Relaxed structures: I4/mcm Mo5Si3(110) on I-42m Cu2CdSiTe4(110)

3 cells of Mo5Si3(110) on 2 of Cu2CdSiTe4(110), with [1-1-1] along [1-11]; the film is strained by +3.3% and −1.2% in the plane and −0.7% along its normal. The learned potential PET-MAD placed the film on the substrate, for up to three pairs of terminations. DFT then relaxed up to 6 Å on each side of the interface, with the rest of the substrate held and the rest of the film rigid, and the same atoms of each slab alone.

The interface (12 Cd, 24 Cu, 60 Mo, 48 Si and 48 Te atoms), relaxed in r2SCAN+rVV10:
192
Lattice="7.3118 0 0 2.9308 13.9519 0 0 0 53.76" pbc="T T F"
Te 6.522 0.989 7.42
Te 4.332 7.965 7.42
Cu 4.304 0.522 8.235
Cu 2.113 7.498 8.235
Te 5.471 4.468 9.363
Te 3.28 11.444 9.363
Si 7.299 0.007 9.535
Si 5.109 6.983 9.535
Te 2.47 0.711 9.817
Te 7.591 7.687 9.817
Cd 3.101 3.408 10.238
Cd 8.223 10.384 10.238
Te 6.119 0.952 11.62
Te 3.928 7.928 11.62
Cu 6.066 3.551 11.69
Cu 3.876 10.527 11.69
Cu 1.588 6.955 11.902
Cu 6.71 13.931 11.902
Te 1.244 4.426 12.04
Te 6.366 11.402 12.04
Cd 0 0 13.998
Te 2.667 0.945 13.998
Si 2.561 3.488 13.998
Te 5.019 4.148 13.998
Cd 5.121 6.976 13.998
Te 7.789 7.921 13.998
Si 7.682 10.464 13.998
Te 2.829 11.124 13.998
Te 1.278 4.43 15.985
Te 6.399 11.405 15.985
Cu 3.656 0 16.161
Cu 6.216 3.488 16.161
Cu 1.465 6.976 16.161
Cu 4.026 10.464 16.161
Te 6.029 0.942 16.338
Te 3.839 7.918 16.338
Si 0 0 18.325
Te 2.458 0.66 18.325
Cd 2.561 3.488 18.325
Te 5.228 4.433 18.325
Si 5.121 6.976 18.325
Te 7.58 7.636 18.325
Cd 7.682 10.464 18.325
Te 3.037 11.409 18.325
Te 6.029 0.942 20.312
Te 3.839 7.918 20.312
Cu 3.656 0 20.488
Cu 6.216 3.488 20.488
Cu 1.465 6.976 20.488
Cu 4.026 10.464 20.488
Te 1.278 4.429 20.665
Te 6.399 11.405 20.665
Cd 0 0 22.652
Te 2.667 0.945 22.652
Si 2.561 3.488 22.652
Te 5.019 4.148 22.652
Cd 5.121 6.976 22.652
Te 7.789 7.921 22.652
Si 7.682 10.464 22.652
Te 2.829 11.124 22.652
Te 1.278 4.429 24.639
Te 6.399 11.405 24.639
Cu 3.656 0 24.815
Cu 6.216 3.488 24.815
Cu 1.465 6.976 24.815
Cu 4.026 10.464 24.815
Te 6.029 0.942 24.992
Te 3.839 7.918 24.992
Si 0 0 26.979
Te 2.458 0.66 26.979
Cd 2.561 3.488 26.979
Te 5.228 4.433 26.979
Si 5.121 6.976 26.979
Te 7.58 7.636 26.979
Cd 7.682 10.464 26.979
Te 3.037 11.409 26.979
Cu 1.696 6.701 28.858
Te 6.109 0.936 28.992
Te 3.953 7.873 28.984
Cu 4.002 10.39 29.044
Cu 6.672 13.874 29.115
Cu 6.237 3.525 29.167
Te 1.336 4.263 29.396
Te 6.306 11.324 29.359
Te 4.87 5.067 30.849
Te 2.405 10.635 31.032
Te 8.099 7.479 31.262
Si 7.294 9.934 31.356
Te 3.454 1.205 31.494
Cd 9.241 13.422 31.468
Si 2.71 4.021 31.695
Cu 5.049 3.089 32.341
Cd 5.615 7.298 32.456
Te 7.488 2.52 32.612
Te 4.524 12.319 32.662
Cu 5.207 9.847 32.757
Mo 7.577 9.306 33.812
Mo 5.588 0.819 33.89
Mo 1.716 4.578 33.949
Mo 4.138 5.338 33.876
Si 2.238 7.366 33.863
Mo 2.753 10.18 33.869
Si 8.083 12.032 33.909
Mo 3.17 0.04 34.038
Si 3.588 2.702 34.091
Mo 4.46 8.201 34.831
Mo 5.992 3.54 34.935
Mo 2.986 12.861 34.913
Mo 1.373 1.849 34.987
Mo 7.272 6.55 34.962
Mo 5.831 11.252 34.965
Si 6.587 8.947 36.128
Si 6.595 1.136 36.231
Si 5.124 5.813 36.155
Mo 2.602 6.244 36.248
Mo 1.841 8.523 36.244
Si 3.697 10.444 36.201
Mo 8.461 10.874 36.249
Mo 4.064 1.573 36.331
Mo 3.27 3.883 36.305
Si 8.047 4.282 36.259
Mo 7.667 13.162 36.279
Si 5.091 13.574 36.281
Mo 7.186 6.531 37.508
Mo 4.552 8.209 37.533
Mo 1.35 1.871 37.587
Mo 5.984 3.569 37.551
Mo 5.732 11.157 37.555
Mo 3.064 12.841 37.573
Si 2.213 7.379 38.513
Si 8.066 11.987 38.523
Mo 5.733 0.864 38.623
Si 3.667 2.727 38.556
Mo 1.613 4.595 38.621
Mo 4.28 5.519 38.591
Mo 7.457 9.213 38.586
Mo 2.808 10.144 38.599
Mo 6.015 13.858 38.624
Si 0.746 0.391 39.614
Si 7.327 2.716 39.617
Si 6.598 5.041 39.614
Si 5.867 7.366 39.617
Si 5.137 9.692 39.614
Si 4.406 12.017 39.617
Mo 2.358 2.243 40.61
Mo 4.984 3.184 40.614
Mo 8.209 6.894 40.61
Mo 3.524 7.835 40.614
Mo 6.749 11.544 40.61
Mo 9.375 12.486 40.614
Si 4.404 0.39 40.725
Si 2.943 5.04 40.725
Si 8.795 9.691 40.725
Mo 6.72 1.208 41.645
Mo 7.937 4.221 41.644
Mo 5.259 5.859 41.645
Mo 6.476 8.872 41.644
Mo 3.799 10.509 41.645
Mo 5.016 13.522 41.644
Mo 4.038 1.55 42.979
Si 1.451 1.937 42.991
Si 5.895 3.489 42.992
Mo 3.306 3.879 42.978
Mo 2.577 6.2 42.979
Si 7.302 6.588 42.991
Si 4.434 8.139 42.992
Mo 1.845 8.53 42.978
Mo 8.429 10.851 42.979
Si 5.842 11.238 42.991
Si 2.974 12.79 42.992
Mo 7.697 13.18 42.978
Mo 6.68 1.19 44.357
Mo 7.979 4.239 44.357
Mo 5.22 5.841 44.357
Mo 6.518 8.89 44.357
Mo 3.76 10.491 44.357
Mo 5.058 13.54 44.357
Si 4.406 0.386 45.344
Mo 2.39 2.246 45.329
Mo 4.966 3.18 45.333
Si 2.946 5.036 45.344
Mo 8.242 6.896 45.329
Mo 3.506 7.831 45.333
Si 8.797 9.687 45.344
Mo 6.782 11.547 45.329
Mo 9.357 12.481 45.333
Si 7.335 2.716 46.329
Si 5.875 7.366 46.329
Si 4.414 12.017 46.329
Si 0.746 0.39 46.353
Si 6.598 5.041 46.353
Si 5.137 9.691 46.353

The strained slab of I4/mcm Mo5Si3(110) alone (60 Mo and 36 Si atoms), relaxed in r2SCAN+rVV10:
96
Lattice="7.3118 0 0 2.9308 13.9519 0 0 0 25.6" pbc="T T F"
Si 3.704 2.715 6.502
Si 2.244 7.365 6.502
Si 8.095 12.016 6.502
Mo 3.281 0 6.732
Mo 5.585 0.778 6.733
Mo 1.821 4.651 6.732
Mo 4.125 5.429 6.733
Mo 7.672 9.301 6.732
Mo 2.665 10.079 6.733
Mo 1.439 1.889 7.669
Mo 5.97 3.541 7.669
Mo 7.29 6.54 7.669
Mo 4.509 8.191 7.669
Mo 5.83 11.191 7.669
Mo 3.049 12.842 7.669
Si 6.656 1.154 8.915
Si 8.064 4.276 8.915
Si 5.196 5.805 8.915
Si 6.603 8.926 8.915
Si 3.736 10.455 8.915
Si 5.143 13.577 8.915
Mo 4.094 1.573 8.966
Mo 3.314 3.856 8.965
Mo 2.633 6.224 8.966
Mo 1.854 8.507 8.965
Mo 8.485 10.874 8.966
Mo 7.705 13.158 8.966
Mo 1.381 1.88 10.243
Mo 6.026 3.549 10.243
Mo 7.232 6.531 10.243
Mo 4.566 8.2 10.243
Mo 5.772 11.182 10.243
Mo 3.106 12.851 10.243
Si 3.704 2.714 11.228
Si 2.244 7.365 11.228
Si 8.095 12.015 11.228
Mo 5.773 0.86 11.293
Mo 1.634 4.568 11.294
Mo 4.313 5.511 11.293
Mo 7.485 9.219 11.294
Mo 2.853 10.161 11.293
Mo 6.025 13.869 11.294
Si 0.778 0.39 12.31
Si 7.358 2.715 12.314
Si 6.629 5.04 12.31
Si 5.898 7.365 12.314
Si 5.169 9.691 12.31
Si 4.438 12.016 12.314
Mo 2.389 2.242 13.306
Mo 5.015 3.183 13.31
Mo 8.241 6.893 13.306
Mo 3.555 7.834 13.31
Mo 6.78 11.544 13.306
Mo 9.407 12.485 13.31
Si 4.435 0.389 13.421
Si 2.974 5.04 13.421
Si 8.826 9.69 13.421
Mo 6.751 1.207 14.341
Mo 7.968 4.22 14.34
Mo 5.291 5.858 14.341
Mo 6.508 8.871 14.34
Mo 3.83 10.509 14.341
Mo 5.047 13.521 14.34
Mo 4.069 1.549 15.675
Si 1.482 1.936 15.687
Si 5.926 3.488 15.688
Mo 3.337 3.878 15.675
Mo 2.609 6.199 15.675
Si 7.334 6.587 15.687
Si 4.466 8.139 15.688
Mo 1.877 8.529 15.675
Mo 8.46 10.85 15.675
Si 5.873 11.237 15.687
Si 3.005 12.789 15.688
Mo 7.728 13.179 15.675
Mo 6.712 1.189 17.053
Mo 8.01 4.238 17.053
Mo 5.251 5.84 17.053
Mo 6.55 8.889 17.053
Mo 3.791 10.491 17.053
Mo 5.089 13.54 17.053
Si 4.437 0.385 18.04
Mo 2.422 2.245 18.026
Mo 4.997 3.179 18.029
Si 2.977 5.036 18.04
Mo 8.273 6.896 18.026
Mo 3.537 7.83 18.029
Si 8.828 9.686 18.04
Mo 6.813 11.546 18.026
Mo 9.388 12.481 18.029
Si 0.777 0.389 19.05
Si 7.366 2.715 19.025
Si 6.629 5.04 19.05
Si 5.906 7.365 19.025
Si 5.169 9.691 19.05
Si 4.446 12.016 19.025

The interface (12 Cd, 24 Cu, 60 Mo, 48 Si and 48 Te atoms), relaxed in r2SCAN+rVV10:
192
Lattice="7.3118 0 0 2.9308 13.9519 0 0 0 53.76" pbc="T T F"
Te 6.522 0.989 6.927
Te 4.332 7.965 6.927
Cu 4.304 0.522 7.742
Cu 2.113 7.498 7.742
Te 5.471 4.468 8.87
Te 3.28 11.444 8.87
Si 7.299 0.007 9.041
Si 5.109 6.983 9.041
Te 2.47 0.711 9.323
Te 7.591 7.687 9.323
Cd 3.101 3.408 9.744
Cd 8.223 10.384 9.744
Te 6.119 0.952 11.126
Te 3.928 7.928 11.126
Cu 6.066 3.551 11.197
Cu 3.876 10.527 11.197
Cu 1.588 6.955 11.409
Cu 6.71 13.931 11.409
Te 1.244 4.426 11.547
Te 6.366 11.402 11.547
Cd 0 0 13.504
Te 2.667 0.945 13.504
Si 2.561 3.488 13.504
Te 5.019 4.148 13.504
Cd 5.121 6.976 13.504
Te 7.789 7.921 13.504
Si 7.682 10.464 13.504
Te 2.829 11.124 13.504
Te 1.278 4.43 15.491
Te 6.399 11.405 15.491
Cu 3.656 0 15.668
Cu 6.216 3.488 15.668
Cu 1.465 6.976 15.668
Cu 4.026 10.464 15.668
Te 6.029 0.942 15.844
Te 3.839 7.918 15.844
Si 0 0 17.831
Te 2.458 0.66 17.831
Cd 2.561 3.488 17.831
Te 5.228 4.433 17.831
Si 5.121 6.976 17.831
Te 7.58 7.636 17.831
Cd 7.682 10.464 17.831
Te 3.037 11.409 17.831
Te 6.029 0.942 19.818
Te 3.839 7.918 19.818
Cu 3.656 0 19.995
Cu 6.216 3.488 19.995
Cu 1.465 6.976 19.995
Cu 4.026 10.464 19.995
Te 1.278 4.429 20.171
Te 6.399 11.405 20.171
Cd 0 0 22.158
Te 2.667 0.945 22.158
Si 2.561 3.488 22.158
Te 5.019 4.148 22.158
Cd 5.121 6.976 22.158
Te 7.789 7.921 22.158
Si 7.682 10.464 22.158
Te 2.829 11.124 22.158
Te 1.278 4.429 24.145
Te 6.399 11.405 24.145
Cu 3.656 0 24.322
Cu 6.216 3.488 24.322
Cu 1.465 6.976 24.322
Cu 4.026 10.464 24.322
Te 6.029 0.942 24.498
Te 3.839 7.918 24.498
Si 0 0 26.485
Te 2.458 0.66 26.485
Cd 2.561 3.488 26.485
Te 5.228 4.433 26.485
Si 5.121 6.976 26.485
Te 7.58 7.636 26.485
Cd 7.682 10.464 26.485
Te 3.037 11.409 26.485
Cu 6.914 13.781 28.286
Cu 1.572 6.855 28.533
Cu 4.087 10.232 28.503
Te 6.147 0.987 28.619
Te 3.981 7.714 28.617
Cu 6.09 3.558 28.738
Te 6.353 11.416 28.697
Te 1.217 4.315 28.838
Si 7.837 10.355 30.439
Te 2.846 11.394 30.436
Te 7.71 7.926 30.62
Te 4.792 4.28 30.901
Si 2.401 3.491 30.978
Cd 6.798 0.18 31.405
Te 2.428 1.085 31.992
Cu 4.413 10.33 32.05
Te 8.384 5.272 32.333
Te 6.692 11.589 32.343
Cd 5.506 7.947 32.541
Cu 5.188 3.5 33.364
Si 5.867 1.217 33.55
Si 4.467 5.741 33.586
Si 2.912 10.547 33.725
Mo 5.341 10.099 34.498
Mo 0.989 0.854 34.564
Mo 3.528 1.599 34.562
Si 1.562 3.515 34.619
Mo 6.831 5.467 34.633
Mo 2.178 6.27 34.607
Si 7.453 8.206 34.604
Mo 7.958 10.928 34.668
Si 5.879 12.911 34.706
Mo 6.579 2.716 35.519
Mo 3.847 4.304 35.565
Mo 5.053 7.38 35.569
Mo 2.449 8.927 35.582
Mo 3.562 12.113 35.56
Mo 8.275 13.647 35.551
Si 7.368 0.496 36.911
Si 4.5 1.961 36.899
Mo 1.942 2.395 36.933
Mo 1.157 4.687 36.915
Si 5.914 5.062 36.922
Si 3.014 6.6 36.938
Mo 7.768 7.038 36.928
Mo 7.031 9.339 36.915
Si 4.484 9.771 36.888
Mo 6.312 11.698 36.945
Mo 2.614 0.05 36.957
Si 8.876 11.286 36.951
Mo 6.531 2.703 38.236
Mo 5.073 7.356 38.208
Mo 2.42 9.023 38.239
Mo 3.624 12.026 38.226
Mo 8.25 13.669 38.232
Mo 3.869 4.369 38.253
Si 1.54 3.546 39.187
Si 7.396 8.194 39.185
Si 5.941 12.836 39.207
Mo 0.961 0.744 39.298
Mo 3.59 1.681 39.298
Mo 6.812 5.395 39.298
Mo 2.13 6.331 39.298
Mo 5.352 10.045 39.298
Mo 7.981 10.982 39.298
Si 5.929 1.213 40.292
Si 5.198 3.538 40.295
Si 4.469 5.864 40.292
Si 3.738 8.189 40.295
Si 3.008 10.514 40.292
Si 9.589 12.839 40.295
Mo 7.541 3.066 41.288
Mo 2.855 4.007 41.291
Mo 6.08 7.717 41.288
Mo 8.707 8.658 41.291
Mo 4.62 12.367 41.288
Mo 7.246 13.308 41.291
Si 2.275 1.212 41.402
Si 8.126 5.863 41.402
Si 6.666 10.514 41.402
Mo 7.267 0.393 42.333
Mo 4.593 2.031 42.336
Mo 5.806 5.044 42.333
Mo 3.132 6.682 42.336
Mo 4.346 9.694 42.333
Mo 8.984 11.333 42.336
Mo 2.628 0.053 43.651
Mo 1.918 2.368 43.655
Si 6.627 2.795 43.657
Si 3.774 4.279 43.657
Mo 1.168 4.703 43.651
Mo 7.77 7.018 43.655
Si 5.167 7.446 43.657
Si 2.314 8.93 43.657
Mo 7.019 9.354 43.651
Mo 6.309 11.669 43.655
Si 3.706 12.097 43.657
Si 8.165 13.581 43.657
Mo 7.261 0.507 45.037
Mo 4.604 1.913 45.034
Mo 5.8 5.158 45.037
Mo 3.143 6.564 45.034
Mo 4.34 9.809 45.037
Mo 8.995 11.215 45.034
Mo 7.555 3.116 45.943
Mo 2.852 3.948 45.944
Mo 6.095 7.766 45.943
Mo 8.704 8.599 45.944
Mo 4.634 12.417 45.943
Mo 7.243 13.249 45.944
Si 2.28 1.202 46.006
Si 8.131 5.853 46.006
Si 6.671 10.503 46.006
Si 5.205 3.534 46.857
Si 3.745 8.184 46.857
Si 9.596 12.835 46.857

The strained slab of I4/mcm Mo5Si3(110) alone (60 Mo and 36 Si atoms), relaxed in r2SCAN+rVV10:
96
Lattice="7.3118 0 0 2.9308 13.9519 0 0 0 26.88" pbc="T T F"
Si 5.915 1.228 6.85
Si 4.455 5.878 6.85
Si 2.995 10.529 6.85
Si 1.528 3.554 7.664
Si 7.38 8.204 7.664
Si 5.92 12.855 7.664
Mo 0.934 0.83 7.822
Mo 3.584 1.626 7.821
Mo 6.786 5.481 7.822
Mo 2.123 6.277 7.821
Mo 5.326 10.132 7.822
Mo 7.975 10.928 7.821
Mo 6.475 2.814 8.722
Mo 3.894 4.293 8.722
Mo 5.014 7.464 8.722
Mo 2.434 8.944 8.722
Mo 3.554 12.115 8.722
Mo 8.285 13.595 8.722
Mo 2.619 0.04 10.062
Si 7.361 0.502 10.082
Si 4.467 1.954 10.082
Mo 1.898 2.416 10.062
Mo 1.159 4.691 10.063
Si 5.901 5.153 10.082
Si 3.007 6.605 10.082
Mo 7.749 7.066 10.062
Mo 7.01 9.341 10.063
Si 4.441 9.803 10.082
Si 8.858 11.256 10.082
Mo 6.289 11.717 10.062
Mo 6.517 2.727 11.378
Mo 3.85 4.38 11.378
Mo 5.057 7.378 11.378
Mo 2.39 9.03 11.378
Mo 3.596 12.028 11.378
Mo 8.242 13.681 11.378
Si 1.528 3.553 12.338
Si 7.379 8.204 12.338
Si 5.919 12.854 12.338
Mo 0.944 0.76 12.442
Mo 3.573 1.696 12.441
Mo 6.795 5.41 12.442
Mo 2.113 6.347 12.441
Mo 5.335 10.061 12.442
Mo 7.965 10.998 12.441
Si 5.912 1.229 13.435
Si 5.181 3.554 13.439
Si 4.452 5.88 13.435
Si 3.721 8.204 13.439
Si 2.992 10.53 13.435
Si 9.572 12.855 13.439
Mo 7.524 3.081 14.431
Mo 2.839 4.022 14.435
Mo 6.064 7.732 14.431
Mo 8.69 8.673 14.435
Mo 4.603 12.383 14.431
Mo 7.23 13.324 14.435
Si 2.258 1.228 14.546
Si 8.109 5.878 14.546
Si 6.649 10.529 14.546
Mo 7.25 0.409 15.476
Mo 4.576 2.047 15.479
Mo 5.79 5.059 15.476
Mo 3.116 6.698 15.479
Mo 4.329 9.71 15.476
Mo 8.967 11.348 15.479
Mo 2.612 0.068 16.795
Mo 1.901 2.383 16.799
Si 6.61 2.811 16.8
Si 3.758 4.295 16.8
Mo 1.151 4.719 16.795
Mo 7.753 7.034 16.799
Si 5.15 7.462 16.8
Si 2.297 8.946 16.8
Mo 7.003 9.369 16.795
Mo 6.293 11.684 16.799
Si 3.69 12.112 16.8
Si 8.149 13.596 16.8
Mo 7.244 0.523 18.181
Mo 4.587 1.929 18.178
Mo 5.784 5.174 18.181
Mo 3.127 6.58 18.178
Mo 4.323 9.824 18.181
Mo 8.978 11.23 18.178
Si 2.263 1.218 19.149
Mo 7.538 3.131 19.086
Mo 2.836 3.964 19.088
Si 8.115 5.868 19.149
Mo 6.078 7.782 19.086
Mo 8.687 8.614 19.088
Si 6.654 10.519 19.149
Mo 4.617 12.432 19.086
Mo 7.227 13.265 19.088
Si 5.188 3.549 20.001
Si 3.728 8.2 20.001
Si 9.579 12.85 20.001

The interface (12 Cd, 24 Cu, 60 Mo, 48 Si and 48 Te atoms), relaxed in r2SCAN+rVV10:
192
Lattice="7.3118 0 0 2.9308 13.9519 0 0 0 53.76" pbc="T T F"
Te 6.522 0.989 7.264
Te 4.332 7.965 7.264
Cu 4.304 0.522 8.079
Cu 2.113 7.498 8.079
Te 5.471 4.468 9.207
Te 3.28 11.444 9.207
Si 7.299 0.007 9.379
Si 5.109 6.983 9.379
Te 2.47 0.711 9.661
Te 7.591 7.687 9.661
Cd 3.101 3.408 10.082
Cd 8.223 10.384 10.082
Te 6.119 0.952 11.464
Cu 6.066 3.551 11.534
Te 3.928 7.928 11.464
Cu 3.876 10.527 11.534
Cu 1.588 6.955 11.746
Cu 6.71 13.931 11.746
Te 1.244 4.426 11.884
Te 6.366 11.402 11.884
Cd 0 0 13.842
Te 2.667 0.945 13.842
Si 2.561 3.488 13.842
Te 5.019 4.148 13.842
Cd 5.121 6.976 13.842
Te 7.789 7.921 13.842
Si 7.682 10.464 13.842
Te 2.829 11.124 13.842
Te 1.278 4.43 15.829
Te 6.399 11.405 15.829
Cu 3.656 0 16.005
Cu 6.216 3.488 16.005
Cu 1.465 6.976 16.005
Cu 4.026 10.464 16.005
Te 6.029 0.942 16.182
Te 3.839 7.918 16.182
Si 0 0 18.169
Te 2.458 0.66 18.169
Cd 2.561 3.488 18.169
Te 5.228 4.433 18.169
Si 5.121 6.976 18.169
Te 7.58 7.636 18.169
Cd 7.682 10.464 18.169
Te 3.037 11.409 18.169
Te 6.029 0.942 20.156
Te 3.839 7.918 20.156
Cu 3.656 0 20.332
Cu 6.216 3.488 20.332
Cu 1.465 6.976 20.332
Cu 4.026 10.464 20.332
Te 1.278 4.429 20.509
Te 6.399 11.405 20.509
Cd 0 0 22.496
Te 2.667 0.945 22.496
Si 2.561 3.488 22.496
Te 5.019 4.148 22.496
Cd 5.121 6.976 22.496
Te 7.789 7.921 22.496
Si 7.682 10.464 22.496
Te 2.829 11.124 22.496
Te 1.278 4.429 24.483
Te 6.399 11.405 24.483
Cu 3.656 0 24.659
Cu 6.216 3.488 24.659
Cu 1.465 6.976 24.659
Cu 4.026 10.464 24.659
Te 6.029 0.942 24.836
Te 3.839 7.918 24.836
Si 0 0 26.823
Te 2.458 0.66 26.823
Cd 2.561 3.488 26.823
Te 5.228 4.433 26.823
Si 5.121 6.976 26.823
Te 7.58 7.636 26.823
Cd 7.682 10.464 26.823
Te 3.037 11.409 26.823
Te 3.856 7.847 28.842
Cu 4.192 10.359 28.82
Te 6.079 0.879 28.936
Cu 6.176 3.428 28.988
Cu 8.759 6.951 28.966
Te 6.439 11.516 29.04
Cu 3.609 0.15 29.067
Te 1.223 4.402 29.1
Si 7.849 10.378 30.81
Te 2.936 11.228 30.853
Si 2.512 3.454 31.077
Te 4.912 4.244 31.103
Te 7.802 7.928 31.114
Te 2.724 0.96 31.342
Cd 4.969 7.272 31.489
Cd 7.239 0.318 31.643
Cu 4.343 9.793 32.454
Te 1.135 5.165 32.632
Te 6.457 11.375 32.717
Cu 7.449 2.845 33.506
Si 5.937 1.101 33.927
Si 5.186 3.422 34.005
Si 3.806 8.067 33.967
Si 4.625 5.817 34.062
Si 2.962 10.425 34.149
Si 9.673 12.765 34.086
Mo 6.934 5.28 35.002
Mo 2.213 6.196 35.009
Si 7.477 8.09 35.037
Mo 5.441 9.954 35.013
Mo 7.975 10.896 35.037
Mo 1.053 0.685 35.15
Mo 3.664 1.571 35.058
Si 1.703 3.368 35.138
Si 5.972 12.878 35.129
Mo 5.209 7.299 36.033
Mo 8.291 13.597 36.036
Mo 6.597 2.605 36.118
Mo 3.934 4.29 36.058
Mo 2.442 8.886 36.063
Mo 3.719 11.929 36.079
Si 0.12 0.35 37.428
Si 4.524 1.86 37.41
Mo 1.997 2.3 37.445
Mo 1.252 4.596 37.407
Si 6.016 5.04 37.395
Si 3.109 6.54 37.399
Mo 7.857 6.95 37.377
Mo 7.101 9.239 37.39
Si 4.538 9.655 37.4
Si 8.934 11.174 37.403
Mo 6.383 11.597 37.405
Mo 5.598 13.889 37.45
Mo 6.601 2.609 38.73
Mo 3.951 4.285 38.718
Mo 5.135 7.26 38.749
Mo 2.493 8.926 38.743
Mo 3.669 11.9 38.743
Mo 8.326 13.576 38.734
Si 1.616 3.442 39.677
Si 7.467 8.092 39.677
Si 6.007 12.743 39.677
Mo 1.033 0.649 39.789
Mo 3.662 1.586 39.789
Mo 6.884 5.3 39.789
Mo 2.202 6.236 39.789
Mo 5.424 9.95 39.789
Mo 8.053 10.887 39.789
Si 6.001 1.118 40.783
Si 5.271 3.443 40.786
Si 4.541 5.769 40.783
Si 3.81 8.094 40.786
Si 3.081 10.42 40.783
Si 9.662 12.745 40.786
Mo 7.609 2.975 41.784
Mo 2.935 3.911 41.785
Mo 6.149 7.626 41.784
Mo 8.787 8.561 41.785
Mo 4.689 12.277 41.784
Mo 7.326 13.212 41.785
Si 2.347 1.12 41.857
Si 8.198 5.771 41.857
Si 6.738 10.422 41.857
Mo 7.348 0.31 42.826
Mo 4.659 1.926 42.83
Mo 5.888 4.96 42.826
Mo 3.199 6.576 42.83
Mo 4.428 9.611 42.826
Mo 9.05 11.227 42.83
Mo 1.978 2.272 44.135
Mo 1.254 4.616 44.133
Mo 7.83 6.922 44.135
Mo 7.105 9.267 44.133
Mo 6.37 11.573 44.135
Mo 5.645 13.917 44.133
Si 6.682 2.691 44.16
Si 3.863 4.198 44.158
Si 5.222 7.342 44.16
Si 2.402 8.849 44.158
Si 3.762 11.993 44.16
Si 8.254 13.499 44.158
Mo 0.108 0.367 45.455
Mo 4.59 1.867 45.453
Mo 5.96 5.018 45.455
Mo 3.13 6.518 45.453
Mo 4.499 9.668 45.455
Mo 8.982 11.168 45.453
Mo 7.771 3.062 46.336
Mo 2.782 3.814 46.333
Mo 6.311 7.713 46.336
Mo 8.634 8.465 46.333
Mo 4.85 12.364 46.336
Mo 7.174 13.115 46.333
Si 2.352 1.112 46.547
Si 8.204 5.763 46.547
Si 6.743 10.413 46.547

The strained slab of I4/mcm Mo5Si3(110) alone (60 Mo and 36 Si atoms), relaxed in r2SCAN+rVV10:
96
Lattice="7.3118 0 0 2.9308 13.9519 0 0 0 25.6" pbc="T T F"
Si 6.014 1.104 6.585
Si 5.284 3.43 6.617
Si 4.554 5.755 6.585
Si 3.824 8.081 6.617
Si 3.094 10.405 6.585
Si 9.675 12.731 6.617
Si 1.628 3.429 7.517
Si 7.479 8.08 7.517
Si 6.019 12.731 7.517
Mo 1.092 0.667 7.595
Mo 3.626 1.542 7.594
Mo 6.943 5.318 7.595
Mo 2.165 6.192 7.595
Mo 5.483 9.968 7.595
Mo 8.017 10.843 7.594
Mo 6.673 2.6 8.574
Mo 3.895 4.259 8.574
Mo 5.213 7.251 8.574
Mo 2.435 8.909 8.574
Mo 3.752 11.901 8.574
Mo 8.286 13.56 8.574
Si 0.159 0.345 9.908
Si 4.557 1.864 9.908
Mo 2.015 2.294 9.911
Mo 1.241 4.565 9.911
Si 6.011 4.995 9.908
Si 3.097 6.515 9.908
Mo 7.867 6.945 9.911
Mo 7.092 9.215 9.911
Si 4.55 9.646 9.908
Si 8.948 11.165 9.908
Mo 6.406 11.596 9.911
Mo 5.632 13.866 9.911
Mo 6.607 2.587 11.237
Mo 3.96 4.271 11.236
Mo 5.146 7.238 11.237
Mo 2.5 8.922 11.236
Mo 3.686 11.889 11.237
Mo 8.351 13.573 11.236
Si 1.627 3.429 12.181
Si 7.478 8.079 12.181
Si 6.018 12.73 12.181
Mo 1.044 0.636 12.293
Mo 3.673 1.573 12.292
Mo 6.896 5.287 12.293
Mo 2.213 6.223 12.292
Mo 5.435 9.937 12.293
Mo 8.065 10.874 12.292
Si 6.012 1.105 13.286
Si 5.282 3.43 13.289
Si 4.552 5.756 13.286
Si 3.821 8.081 13.289
Si 3.092 10.406 13.286
Si 9.673 12.731 13.289
Mo 7.62 2.962 14.287
Mo 2.946 3.898 14.288
Mo 6.16 7.613 14.287
Mo 8.797 8.548 14.288
Mo 4.7 12.263 14.287
Mo 7.337 13.199 14.288
Si 2.358 1.107 14.36
Si 8.209 5.758 14.36
Si 6.749 10.408 14.36
Mo 7.359 0.296 15.329
Mo 4.67 1.913 15.333
Mo 5.899 4.947 15.329
Mo 3.209 6.563 15.333
Mo 4.438 9.598 15.329
Mo 9.061 11.214 15.333
Mo 1.989 2.259 16.639
Mo 1.265 4.603 16.637
Mo 7.841 6.909 16.639
Mo 7.116 9.254 16.637
Mo 6.381 11.56 16.639
Mo 5.656 13.904 16.637
Si 6.693 2.678 16.663
Si 3.874 4.185 16.661
Si 5.233 7.329 16.663
Si 2.413 8.835 16.661
Si 3.773 11.979 16.663
Si 8.265 13.486 16.661
Mo 0.119 0.354 17.958
Mo 4.601 1.854 17.956
Mo 5.971 5.004 17.958
Mo 3.141 6.505 17.956
Mo 4.51 9.655 17.958
Mo 8.993 11.155 17.956
Mo 7.782 3.049 18.839
Mo 2.793 3.801 18.837
Mo 6.322 7.7 18.839
Mo 8.645 8.451 18.837
Mo 4.861 12.35 18.839
Mo 7.185 13.102 18.837
Si 2.363 1.099 19.05
Si 8.215 5.75 19.05
Si 6.755 10.4 19.05
